Relaxed structures: Pd2In with Au on 6 of 16 Pd sites and Zn on 4 of 8 In sites

The cell and atoms relaxed within their starting symmetry. The learned potential PET-MAD chose the sites of any additives.

The crystal (Au3In2Pd5Zn2), relaxed in r2SCAN:
{"group": "Pm", "cell": {"a": 5.604, "b": 4.148, "c": 8.35, "beta": 90.66}, "sites": [["Au", "1a", 0.5891, 0, 0.7615], ["Au", "1b", 0.3597, 0.5, 0.565], ["Au", "1b", 0.9258, 0.5, 0.2808], ["In", "1a", 0.6551, 0, 0.1036], ["In", "1b", 0.3045, 0.5, 0.9033], ["Pd", "1a", 0.0789, 0, 0.7128], ["Pd", "1a", 0.1366, 0, 0.0836], ["Pd", "1a", 0.669, 0, 0.4339], ["Pd", "1b", 0.418, 0.5, 0.2337], ["Pd", "1b", 0.8308, 0.5, 0.9243], ["Zn", "1a", 0.1861, 0, 0.3987], ["Zn", "1b", 0.8464, 0.5, 0.5987]]}
